Relaxed surfaces of CdMg2S3 (P-3m1)

Miller indices refer to the conventional cell with roughly a = 3.7 Å, c = 9.2 Å. A slab's termination, or an adsorbate's site, needn't be the most stable one. Unless it was free, the lattice is the bulk crystal's, which may come from another functional.

A (10-12) slab (5 Cd, 10 Mg and 15 S atoms), relaxed in r2SCAN:
30
Lattice="3.7419 0 0 0 11.2381 0 0 0 25.0838" pbc="T T F"
S 1.871 5.562 7.116
S 1.871 1.87 7.229
S 1.871 9.461 7.211
Cd 0 7.524 7.299
Mg 0 0.045 7.424
Mg 0 3.701 7.383
Cd 1.871 5.643 9.82
S 0 0.007 9.93
Mg 1.871 1.848 9.861
S 0 3.671 9.874
S 0 7.598 9.95
Mg 1.871 9.406 9.86
S 1.871 1.806 12.51
Cd 0 3.763 12.542
Mg 0 7.551 12.546
S 1.871 9.382 12.542
Mg 0 11.213 12.538
S 1.871 5.72 12.574
S 0 11.166 15.134
S 0 3.854 15.21
Mg 1.871 5.677 15.222
S 0 7.518 15.154
Mg 1.871 9.358 15.224
Cd 1.871 1.882 15.264
Mg 0 3.824 17.701
Mg 0 7.481 17.66
Cd 0 0.001 17.785
S 1.871 5.656 17.855
S 1.871 9.302 17.873
S 1.871 1.964 17.968

A (10-13) slab (10 Cd, 20 Mg and 30 S atoms), relaxed in r2SCAN with the first 24 atoms held:
60
Lattice="7.4838 0 0 1.8709 13.3717 0 0 0 25.5049" pbc="T T F"
S 1.871 4.4 10.754
S 5.613 4.4 10.754
Cd 3.742 6.304 11.197
Cd 7.484 6.304 11.197
S 1.871 8.208 11.64
S 5.613 8.208 11.64
Mg 3.742 10.004 11.968
Mg 7.484 10.004 11.968
S 1.871 11.812 12.31
S 5.613 11.812 12.31
Mg 1.871 0.248 12.651
Mg 5.613 0.248 12.651
S 3.742 2.044 12.979
S 7.484 2.044 12.979
Cd 1.871 3.948 13.422
Cd 5.613 3.948 13.422
S 3.742 5.852 13.865
S 7.484 5.852 13.865
Mg 1.871 7.648 14.193
Mg 5.613 7.648 14.193
S 3.742 9.456 14.535
S 7.484 9.456 14.535
Mg 1.871 11.264 14.876
Mg 5.613 11.264 14.876
S 1.868 13.325 6.967
Mg 1.619 1.583 7.684
Mg 5.862 1.586 7.688
S 3.738 2.988 7.765
S 7.484 3.454 7.883
Mg 1.895 5.05 8.363
Mg 5.603 5.059 8.367
S 3.746 6.746 8.452
S 7.497 6.902 8.49
Cd 1.858 8.711 9.039
Cd 5.629 8.702 9.003
Mg 1.863 12.35 9.239
S 3.759 10.51 9.328
S 7.459 10.588 9.364
Mg 5.611 12.237 9.887
S 1.893 0.73 10.044
S 5.598 0.76 10.055
Mg 3.741 2.534 10.411
Mg 7.48 2.621 10.45
S 3.727 13.103 15.245
S 7.486 13.072 15.231
Cd 7.49 1.641 15.56
Cd 3.741 1.599 16.133
S 1.856 3.525 16.149
S 5.655 3.451 16.123
Mg 3.756 5.259 16.267
Mg 7.478 5.276 16.287
S 5.606 6.969 16.769
S 1.87 7.125 16.804
Mg 3.769 8.772 16.934
Mg 7.452 8.772 16.932
S 5.611 10.353 17.463
S 1.871 10.817 17.59
Cd 3.901 12.317 17.824
Cd 7.322 12.32 17.811
S 3.74 0.606 18.539

A (10-11) slab (10 Cd, 20 Mg and 30 S atoms), relaxed in r2SCAN with the first 26 atoms held:
60
Lattice="7.4838 0 0 1.8709 9.7361 0 0 0 29.659" pbc="T T F"
Mg 1.871 3.936 11.727
Mg 5.613 3.936 11.727
S 3.742 2.172 12.25
S 7.484 2.172 12.25
Mg 1.871 0.408 12.773
Mg 5.613 0.408 12.773
S 1.871 8.396 13.302
S 5.613 8.396 13.302
Cd 3.742 6.5 13.778
Cd 7.484 6.5 13.778
S 1.871 4.605 14.254
S 5.613 4.605 14.254
Mg 3.742 2.857 14.783
Mg 7.484 2.857 14.783
S 1.871 1.093 15.306
S 5.613 1.093 15.306
Mg 1.871 9.065 15.829
Mg 5.613 9.065 15.829
S 3.742 7.318 16.357
S 7.484 7.318 16.357
Cd 1.871 5.422 16.834
Cd 5.613 5.422 16.834
S 3.742 3.526 17.31
S 7.484 3.526 17.31
Mg 1.871 1.779 17.839
Mg 5.613 1.779 17.839
S 7.464 0.417 7.01
Cd 3.555 8.495 7.659
Cd 7.638 8.481 7.661
S 5.586 7.032 7.905
S 1.85 6.465 8.116
Mg 3.682 4.922 8.852
Mg 7.566 4.871 8.883
S 5.597 3.316 9.129
S 1.903 3.146 9.212
Mg 7.479 1.405 9.38
Mg 3.749 1.555 9.885
S 3.752 9.479 10.224
S 7.455 9.534 10.2
Cd 5.607 7.606 10.597
Cd 1.873 7.579 10.664
S 3.758 5.704 11.218
S 7.461 5.73 11.208
S 7.464 0.005 18.327
S 5.632 9.705 18.324
Mg 3.734 7.999 18.842
Mg 7.495 7.927 18.955
S 1.878 6.222 19.448
S 5.663 6.156 19.48
Cd 7.493 4.261 19.792
S 5.615 2.412 20.447
S 1.838 2.514 20.395
Cd 3.735 4.338 20.561
Mg 3.761 0.768 20.676
Mg 7.459 0.758 20.722
S 3.76 8.974 21.322
S 7.497 8.583 21.539
Mg 2.128 7.175 21.735
Mg 5.382 7.17 21.742
S 3.75 5.653 22.717
